Relaxed surfaces of HgPbB2O6 (R-3)

Miller indices refer to the conventional cell with roughly a = 5.0 Å, c = 16.4 Å. A slab's termination, or an adsorbate's site, needn't be the most stable one. Unless it was free, the lattice is the bulk crystal's, which may come from another functional.

A (01-12) slab (6 B, 3 Hg, 18 O and 3 Pb atoms), relaxed in r2SCAN+rVV10:
30
Lattice="4.9697 0 0 0 6.1192 0 0 0 27.9024" pbc="T T F"
O 1.218 4.652 8.486
B 4.878 4.619 8.82
O 4.058 5.741 8.859
O 4.202 3.473 9.26
Hg 0.023 1.724 10.027
Pb 2.547 4.863 10.081
O 0.896 0.055 11.016
O 1.824 3.169 11.11
O 3.652 5.616 11.811
B 0.046 5.584 11.96
B 2.512 2.641 12.178
O 3.879 2.609 12.185
O 0.631 5.028 13.065
O 1.772 2.09 13.204
Hg 2.485 0.065 13.951
Pb 0 3.125 13.951
O 3.198 4.159 14.699
O 4.339 1.221 14.837
O 1.091 3.64 15.717
B 2.458 3.608 15.725
B 4.923 0.665 15.943
O 1.317 0.633 16.091
O 3.146 3.08 16.793
O 4.073 0.075 16.887
Pb 2.423 1.387 17.821
Hg 4.946 4.525 17.875
O 0.768 2.776 18.643
O 0.912 0.508 19.043
B 0.092 1.63 19.082
O 3.752 1.597 19.416

A (10-14) slab (8 B, 4 Hg, 24 O and 4 Pb atoms), relaxed in r2SCAN+rVV10:
40
Lattice="4.9697 0 0 0 7.883 0 0 0 25.078" pbc="T T F"
O 0.747 3.405 7.296
O 4.198 7.294 7.324
O 1.226 0.542 7.938
B 4.797 0.418 7.965
B 0.016 4.244 8.095
O 3.608 4.2 8.074
Hg 2.43 6.359 8.087
Pb 2.353 2.399 8.207
O 4.128 1.375 8.756
O 0.673 5.167 8.922
O 1.799 2.707 10.249
O 3.229 6.597 10.382
Hg 4.898 1.559 11.048
B 2.454 3.645 11.021
O 3.831 3.673 11.033
Pb 0.003 5.533 11.009
O 1.109 7.406 11.058
B 2.485 7.439 11.169
O 1.729 4.509 11.799
O 3.087 0.483 11.987
O 4.368 5.884 13.091
O 0.756 1.858 13.279
B 0 6.811 13.909
O 3.623 2.694 14.045
Hg 2.556 4.808 14.03
O 1.376 6.844 14.02
Pb 2.482 0.834 14.069
B 0.03 2.722 14.057
O 4.226 7.653 14.697
O 0.685 3.66 14.829
O 1.812 1.2 16.156
O 3.326 4.992 16.322
Pb 0.132 3.968 16.871
Hg 0.055 0.008 16.991
B 2.468 2.123 16.983
O 3.846 2.167 17.004
O 1.259 5.825 17.14
B 2.658 5.949 17.113
O 1.738 2.962 17.782
O 3.256 6.956 17.754

A (0001) slab (12 B, 6 Hg, 36 O and 6 Pb atoms), relaxed in r2SCAN+rVV10:
60
Lattice="4.9697 0 0 0 8.6078 0 0 0 30.6343" pbc="T T F"
Hg 0.056 8.597 8.015
O 4.099 1.856 8.434
O 2.145 8.455 8.402
O 3.869 6.873 8.471
O 1.32 2.836 8.638
B 2.514 7.113 8.572
B 4.936 2.96 8.661
O 1.67 6.089 8.698
O 4.248 4.101 8.84
Pb 2.468 1.602 9.865
Pb 0.034 5.67 9.945
O 3.539 0.081 10.988
O 0.673 1.202 11.046
B 4.917 0.036 11.064
O 0.582 7.43 11.12
O 3.125 3.1 11.273
B 2.519 4.341 11.261
O 1.151 4.415 11.31
O 3.271 5.491 11.277
Hg 0.031 2.871 12.641
Hg 2.459 7.2 12.58
O 1.74 0.265 14.016
O 3.867 1.337 14.009
B 2.494 1.42 14.048
O 1.867 2.641 14.054
O 4.225 4.594 14.078
O 1.367 5.702 14.099
B 4.964 5.753 14.1
O 4.326 6.975 14.067
Pb 0 0 15.317
Pb 2.485 4.304 15.317
B 0.006 2.855 16.534
O 3.603 2.905 16.535
O 0.644 1.633 16.567
O 0.745 4.014 16.557
O 3.102 5.966 16.58
B 2.476 7.188 16.586
O 1.103 7.271 16.625
O 3.23 8.343 16.619
Hg 4.938 5.737 17.993
Hg 2.511 1.408 18.054
O 3.818 4.193 19.324
O 1.698 3.116 19.358
B 2.451 4.267 19.373
O 1.845 5.507 19.361
O 4.388 1.178 19.514
O 4.297 7.406 19.588
O 1.431 8.527 19.646
B 0.053 8.572 19.57
Pb 4.936 2.938 20.689
Pb 2.501 7.005 20.769
O 0.722 4.507 21.795
O 3.299 2.519 21.937
B 0.033 5.648 21.973
O 3.65 5.772 21.996
B 2.456 1.495 22.062
O 2.825 0.152 22.233
O 1.101 1.735 22.164
O 0.871 6.752 22.2
Hg 4.914 0.01 22.619

A (10-11) slab (12 B, 6 Hg, 36 O and 6 Pb atoms), relaxed in r2SCAN+rVV10:
60
Lattice="6.1192 0 0 -2.083 9.083 0 0 0 27.0109" pbc="T T F"
O 2.946 0.184 6.725
O -0.612 2.77 7.058
Pb 4.178 1.394 7.794
Hg -0.809 9.02 7.774
O 0.579 4.427 8.242
B -0.128 3.299 8.273
O 3.358 8.79 8.348
O 2.704 2.157 9.097
B 3.131 7.643 9.121
O 4.313 6.969 9.343
O -0.532 2.514 9.367
Hg 2.228 4.635 9.41
O 1.899 7.201 9.437
O 2.152 0.235 10.333
B 2.695 1.48 10.322
O 4.078 4.858 10.393
B 4.628 6.122 10.386
O 3.234 2.089 11.431
Pb 5.134 3.137 11.413
O 0.878 4.19 11.411
O -0.704 6.508 11.415
Pb 1.062 7.746 11.392
O 2.921 8.792 11.417
O 2.015 6.037 12.399
B 5.551 0.253 12.529
O -0.018 1.524 12.482
B 1.42 4.792 12.522
O 4.541 4.092 13.283
O 0.492 8.61 13.295
Hg 2.018 1.822 13.505
Hg 4.036 6.364 13.505
O 1.461 4.117 13.716
O 3.531 8.636 13.728
O 4.054 2.121 14.529
B 4.605 3.392 14.482
B 0.533 7.936 14.489
O -0.062 6.691 14.612
Pb 5.022 0.508 15.598
O 0.802 1.556 15.58
O 5.151 3.936 15.594
Pb 0.891 4.981 15.618
O 2.657 6.22 15.596
O 1.075 8.538 15.599
B 3.444 6.606 16.625
O 3.994 7.87 16.618
B 1.341 2.165 16.689
O 1.884 3.41 16.677
O 4.568 1.131 17.644
O 0.054 5.527 17.574
Hg -0.275 8.093 17.601
O 3.759 5.759 17.668
O 1.332 1.487 17.914
B 4.942 5.084 17.89
B 4.164 0.346 18.738
O 4.714 3.938 18.663
O 1.374 8.3 18.769
Pb -0.142 2.251 19.217
Hg 2.762 3.708 19.237
O 4.648 0.874 19.953
O 1.09 3.461 20.286

A (10-14) slab (12 B, 6 Hg, 36 O and 6 Pb atoms), relaxed in r2SCAN+rVV10 with the first 20 atoms held:
60
Lattice="4.9697 0 0 0 7.883 0 0 0 30.9797" pbc="T T F"
O 4.34 5.891 13.112
O 0.744 1.877 13.285
B 0 6.795 13.935
Pb 2.485 0.808 14.014
O 3.596 2.671 14.033
Hg 2.485 4.75 14.014
O 1.374 6.829 13.996
B 0 2.705 14.093
O 4.225 7.623 14.744
O 0.63 3.609 14.917
O 1.855 1.141 16.063
O 3.229 5.01 16.236
B 2.485 2.045 16.886
O 3.859 2.079 16.947
Hg 0 0 16.965
Pb 0 3.942 16.965
O 1.111 5.804 16.984
B 2.485 5.838 17.044
O 1.74 2.873 17.694
O 3.115 6.742 17.868
O 0.742 3.415 7.306
O 4.191 7.298 7.326
O 1.22 0.544 7.942
B 4.791 0.42 7.97
O 3.602 4.205 8.08
B 0.01 4.251 8.109
Hg 2.418 6.359 8.085
Pb 2.35 2.402 8.206
O 4.123 1.375 8.764
O 0.663 5.17 8.941
O 1.802 2.71 10.249
O 3.213 6.578 10.374
B 2.452 3.646 11.023
O 3.827 3.677 11.04
Pb 4.959 5.54 11.034
Hg 4.91 1.576 11.057
O 1.1 7.41 11.052
B 2.475 7.429 11.151
O 1.721 4.505 11.804
O 3.093 0.474 11.96
O 4.362 4.276 19.019
O 0.764 0.245 19.175
B 0.01 5.204 19.829
O 3.627 1.073 19.939
Hg 2.545 3.174 19.923
O 1.385 5.223 19.928
Pb 2.496 7.093 19.946
B 0.032 1.104 19.956
O 4.242 6.055 20.606
O 0.683 2.04 20.73
O 1.822 7.463 22.038
O 3.332 3.375 22.215
Pb 0.135 2.348 22.773
B 2.475 0.499 22.87
O 3.853 0.545 22.899
Hg 0.067 6.274 22.895
O 1.264 4.206 23.037
B 2.664 4.33 23.01
O 1.743 1.335 23.674
O 3.263 5.335 23.654
